Relaxed surfaces of Hf2GeN (P63/mmc)

Miller indices refer to the conventional cell with roughly a = 3.2 Å, c = 13.3 Å. A slab's termination, or an adsorbate's site, needn't be the most stable one. Unless it was free, the lattice is the bulk crystal's, which may come from another functional.

A (10-10) slab (8 Ge, 16 Hf and 8 N atoms), relaxed in PBEsol:
32
Lattice="3.2092 0 0 0 13.3571 0 0 0 27.0435" pbc="T T F"
Ge 1.605 3.339 7.608
Hf 0 1.287 8.574
Hf 0 5.392 8.574
N 1.605 6.715 9.284
N 1.605 13.321 9.284
Ge 0 3.339 10.297
Hf 0 7.866 10.26
Hf 0 12.17 10.26
Ge 1.605 10.018 10.964
Hf 1.605 1.231 11.238
Hf 1.605 5.448 11.238
N 0 6.718 12.13
N 0 13.318 12.13
Ge 1.605 3.339 13.046
Hf 1.605 7.957 13.071
Hf 1.605 12.079 13.071
Hf 0 1.278 13.973
Hf 0 5.4 13.973
Ge 0 10.018 13.997
N 1.605 0.039 14.913
N 1.605 6.639 14.913
Hf 0 7.91 15.806
Hf 0 12.126 15.806
Ge 0 3.339 16.079
Ge 1.605 10.018 16.746
Hf 1.605 1.187 16.784
Hf 1.605 5.491 16.784
N 0 0.036 17.759
N 0 6.642 17.759
Hf 1.605 7.965 18.47
Hf 1.605 12.07 18.47
Ge 0 10.018 19.436

A (10-11) slab (16 Ge, 32 Hf and 16 N atoms), relaxed in PBEsol:
64
Lattice="6.4185 0 0 1.6046 13.6432 0 0 0 25.884" pbc="T T F"
N 6.417 6.69 7.734
Ge 1.636 3.002 7.839
Ge 4.781 3.003 7.836
Hf 3.209 0.791 8.366
Hf 6.418 0.816 8.373
Hf 1.58 7.565 8.651
Hf 4.838 7.567 8.655
N 3.206 13.014 8.802
N 6.421 13.015 8.8
Hf 6.418 4.992 8.913
Hf 3.209 4.974 9.056
Hf 1.604 11.703 9.531
Hf 4.815 11.698 9.532
Ge 3.207 9.481 9.817
Ge 6.42 9.463 9.847
N 1.591 6.021 10.185
N 4.827 6.02 10.185
Ge 3.21 2.571 10.394
Ge 6.417 2.556 10.408
Hf 1.606 0.272 10.957
Hf 4.812 0.267 10.955
Hf 3.21 7.037 11.357
Hf 6.418 7.033 11.396
N 1.606 12.467 11.569
N 4.813 12.469 11.569
Hf 1.596 4.421 11.762
Hf 4.823 4.423 11.762
Hf 3.21 11.067 12.263
Hf 6.417 11.063 12.263
Ge 1.606 8.836 12.747
Ge 4.811 8.837 12.748
N 3.209 5.421 12.936
N 6.419 5.391 12.948
Ge 1.603 1.976 13.137
Ge 4.817 1.975 13.136
Hf 1.603 13.389 13.621
Hf 4.815 13.393 13.621
Hf 1.614 6.391 14.122
Hf 4.805 6.389 14.122
N 3.208 11.989 14.315
N 6.42 11.987 14.315
Hf 3.209 3.78 14.488
Hf 6.418 3.776 14.527
Hf 1.603 10.54 14.927
Hf 4.816 10.545 14.929
Ge 6.417 8.241 15.49
Ge 3.211 8.256 15.476
N 1.619 4.791 15.699
N 4.8 4.792 15.699
Ge 3.208 1.349 16.037
Ge 6.421 1.331 16.067
Hf 3.21 12.752 16.353
Hf 6.418 12.758 16.352
Hf 6.419 5.839 16.828
Hf 3.21 5.82 16.971
N 1.608 11.442 17.082
N 4.811 11.441 17.084
Hf 1.629 3.247 17.233
Hf 4.79 3.245 17.229
Hf 3.21 9.996 17.511
Hf 6.419 10.021 17.518
Ge 1.573 7.81 18.045
Ge 4.847 7.809 18.048
N 3.21 4.122 18.15

A (20-21) slab (16 Ge, 32 Hf and 16 N atoms), relaxed in PBEsol with the first 28 atoms held:
64
Lattice="3.2092 0 0 1.6046 26.8584 0 0 0 27.9141" pbc="T T F"
Hf 1.605 18.209 11.647
Ge 1.605 2.65 11.891
N 3.209 12.71 12.006
Ge 1.605 22.77 12.121
Hf 1.605 7.211 12.365
Hf 3.209 0.472 12.596
N 3.209 19.353 12.697
Hf 1.605 11.375 12.798
Hf 3.209 4.636 13.029
Ge 1.605 15.936 13.273
N 3.209 25.996 13.388
Ge 3.209 9.197 13.503
Hf 1.605 20.496 13.747
Hf 3.209 13.758 13.978
N 1.605 5.78 14.079
Hf 1.605 24.66 14.181
Hf 3.209 17.922 14.411
Ge 3.209 2.363 14.655
N 1.605 12.423 14.77
Ge 3.209 22.483 14.885
Hf 3.209 6.923 15.13
Hf 1.605 0.185 15.36
N 1.605 19.065 15.461
Hf 3.209 11.087 15.563
Hf 1.605 4.349 15.793
Ge 3.209 15.648 16.037
N 1.605 25.708 16.152
Ge 1.605 8.91 16.268
Hf 3.209 5.188 7.676
Ge 1.605 16.528 7.847
N 1.605 6.361 8.531
Hf 3.209 14.373 8.587
Ge 3.209 2.809 8.739
Hf 3.209 18.481 9.017
N 1.605 12.988 9.168
Hf 3.209 7.418 9.615
N 1.605 19.721 9.879
Hf 1.605 0.788 9.996
Hf 3.209 11.747 10.027
Hf 1.605 4.814 10.284
Ge 1.605 9.513 10.51
Ge 3.209 16.234 10.495
N 1.605 26.246 10.546
Hf 3.209 20.748 10.993
Hf 1.605 14.051 11.244
N 3.209 6.053 11.314
Hf 3.209 24.995 11.427
Hf 3.209 20.212 16.478
Hf 1.605 13.434 16.729
N 3.209 5.453 16.862
Hf 3.209 24.365 16.906
Hf 1.605 17.671 17.163
Ge 1.605 2.096 17.546
N 3.209 12.199 17.608
Ge 1.605 22.185 17.649
Hf 1.605 6.649 17.75
Hf 1.605 26.675 18.111
Hf 1.605 10.8 18.187
N 3.209 18.709 18.264
Ge 3.209 8.627 18.902
N 3.209 25.427 18.982
Hf 1.605 19.95 19.127
Hf 1.605 24.045 19.565
Ge 3.209 21.894 20.309

A (10-12) slab (8 Ge, 16 Hf and 8 N atoms), relaxed in PBEsol:
32
Lattice="3.2092 0 0 0 14.4676 0 0 0 25.366" pbc="T T F"
Hf 0 4.237 7.547
Ge 0 1.687 7.992
N 1.605 5.029 8.737
Hf 1.605 13.933 8.733
N 0 12.44 8.855
Ge 0 8.582 9.088
Hf 1.605 10.97 9.275
Hf 1.605 3.115 10.034
Hf 0 5.856 10.007
Ge 1.605 0.62 11.106
Hf 0 12.81 11.156
N 0 3.979 11.342
N 1.605 11.292 11.43
Ge 1.605 7.491 11.632
Hf 0 9.771 11.756
Hf 0 2.193 12.71
Hf 1.605 4.8 12.656
Hf 1.605 11.689 13.61
Ge 0 13.97 13.734
N 0 10.169 13.936
N 1.605 3.014 14.024
Hf 1.605 8.651 14.21
Ge 0 6.373 14.26
Hf 0 3.878 15.332
Hf 1.605 1.137 15.359
Hf 0 10.49 16.091
Ge 1.605 12.878 16.278
N 1.605 9.021 16.511
N 0 1.964 16.629
Hf 0 7.527 16.633
Ge 1.605 5.306 17.374
Hf 1.605 2.756 17.819
